Relaxed crystal structures

Nb4GaC3 (P63/mmc), relaxed in r2SCAN:
{"group": "P6_3/mmc", "cell": {"a": 3.153, "c": 23.933}, "sites": [["Nb", "4e", 0, 0, 0.1586], ["Nb", "4f", "1/3", "2/3", 0.0559], ["Ga", "2c", "1/3", "2/3", 0.25], ["C", "2a", 0, 0, 0], ["C", "4f", "1/3", "2/3", 0.6096]]}

Ti2Cr2GaC3 (P63/mmc), relaxed in r2SCAN:
{"group": "P6_3/mmc", "cell": {"a": 3.015, "c": 22.46}, "sites": [["Cr", "4e", 0, 0, 0.1572], ["Ti", "4f", "1/3", "2/3", 0.0545], ["Ga", "2c", "1/3", "2/3", 0.25], ["C", "2a", 0, 0, 0], ["C", "4f", "1/3", "2/3", 0.6151]]}

Mn2GaC (P63/mmc), relaxed in r2SCAN:
{"group": "P6_3/mmc", "cell": {"a": 2.876, "c": 25.235}, "sites": [["Mn", "4e", 0, 0, 0.1681], ["Mn", "4f", "1/3", "2/3", 0.0829], ["Ga", "2c", "1/3", "2/3", 0.25], ["Ga", "2a", 0, 0, 0], ["C", "4f", "1/3", "2/3", 0.6251]]}

Cr2GaC (P63/mmc), relaxed in r2SCAN:
{"group": "P6_3/mmc", "cell": {"a": 2.96, "c": 25.053}, "sites": [["Cr", "4e", 0, 0, 0.1671], ["Cr", "4f", "1/3", "2/3", 0.0837], ["Ga", "2c", "1/3", "2/3", 0.25], ["Ga", "2a", 0, 0, 0], ["C", "4f", "1/3", "2/3", 0.6253]]}

Cr4ZnGaC2 (P63/mmc), relaxed in r2SCAN:
{"group": "P6_3/mmc", "cell": {"a": 2.957, "c": 25.283}, "sites": [["Cr", "4e", 0, 0, 0.1674], ["Cr", "4f", "1/3", "2/3", 0.0851], ["Ga", "2c", "1/3", "2/3", 0.25], ["Zn", "2a", 0, 0, 0], ["C", "4f", "1/3", "2/3", 0.6264]]}

Cr2GeC (P63/mmc), relaxed in r2SCAN:
{"group": "P6_3/mmc", "cell": {"a": 3.005, "c": 24.112}, "sites": [["Cr", "4e", 0, 0, 0.1696], ["Cr", "4f", "1/3", "2/3", 0.0836], ["Ge", "2c", "1/3", "2/3", 0.25], ["Ge", "2a", 0, 0, 0], ["C", "4f", "1/3", "2/3", 0.6274]]}

Cr4GaC2As (P63/mmc), relaxed in r2SCAN:
{"group": "P6_3/mmc", "cell": {"a": 3.043, "c": 23.952}, "sites": [["Cr", "4e", 0, 0, 0.164], ["Cr", "4f", "1/3", "2/3", 0.0788], ["Ga", "2c", "1/3", "2/3", 0.25], ["As", "2a", 0, 0, 0], ["C", "4f", "1/3", "2/3", 0.6216]]}

Ti2Fe2GaC3 (P63/mmc), relaxed in PBEsol:
{"group": "P6_3/mmc", "cell": {"a": 2.973, "c": 21.171}, "sites": [["Fe", "4e", 0, 0, 0.1574], ["Ti", "4f", "1/3", "2/3", 0.0574], ["Ga", "2c", "1/3", "2/3", 0.25], ["C", "2a", 0, 0, 0], ["C", "4f", "1/3", "2/3", 0.6227]]}

Ti2Fe2GaC3 (P63/mmc), relaxed in r2SCAN:
{"group": "P6_3/mmc", "cell": {"a": 2.981, "c": 21.705}, "sites": [["Fe", "4e", 0, 0, 0.1585], ["Ti", "4f", "1/3", "2/3", 0.0571], ["Ga", "2c", "1/3", "2/3", 0.25], ["C", "2a", 0, 0, 0], ["C", "4f", "1/3", "2/3", 0.6203]]}

Ti2Mn2GaC3 (P63/mmc), relaxed in r2SCAN:
{"group": "P6_3/mmc", "cell": {"a": 2.983, "c": 22.329}, "sites": [["Mn", "4e", 0, 0, 0.1582], ["Ti", "4f", "1/3", "2/3", 0.0555], ["Ga", "2c", "1/3", "2/3", 0.25], ["C", "2a", 0, 0, 0], ["C", "4f", "1/3", "2/3", 0.6166]]}

Cr4GaGeC2 (P63/mmc), relaxed in r2SCAN:
{"group": "P6_3/mmc", "cell": {"a": 2.984, "c": 24.905}, "sites": [["Cr", "4e", 0, 0, 0.1669], ["Cr", "4f", "1/3", "2/3", 0.0841], ["Ga", "2c", "1/3", "2/3", 0.25], ["Ge", "2a", 0, 0, 0], ["C", "4f", "1/3", "2/3", 0.6255]]}

Cr4InGeC2 (P63/mmc), relaxed in r2SCAN:
{"group": "P6_3/mmc", "cell": {"a": 3.047, "c": 25.508}, "sites": [["Cr", "4e", 0, 0, 0.1589], ["Cr", "4f", "1/3", "2/3", 0.08], ["In", "2c", "1/3", "2/3", 0.25], ["Ge", "2a", 0, 0, 0], ["C", "4f", "1/3", "2/3", 0.6197]]}

Cr2GeC (P63/mmc), relaxed in PBEsol:
{"group": "P6_3/mmc", "cell": {"a": 2.882, "c": 24.139}, "sites": [["Cr", "4e", 0, 0, 0.1697], ["Cr", "4f", "1/3", "2/3", 0.0852], ["Ge", "2c", "1/3", "2/3", 0.25], ["Ge", "2a", 0, 0, 0], ["C", "4f", "1/3", "2/3", 0.6263]]}
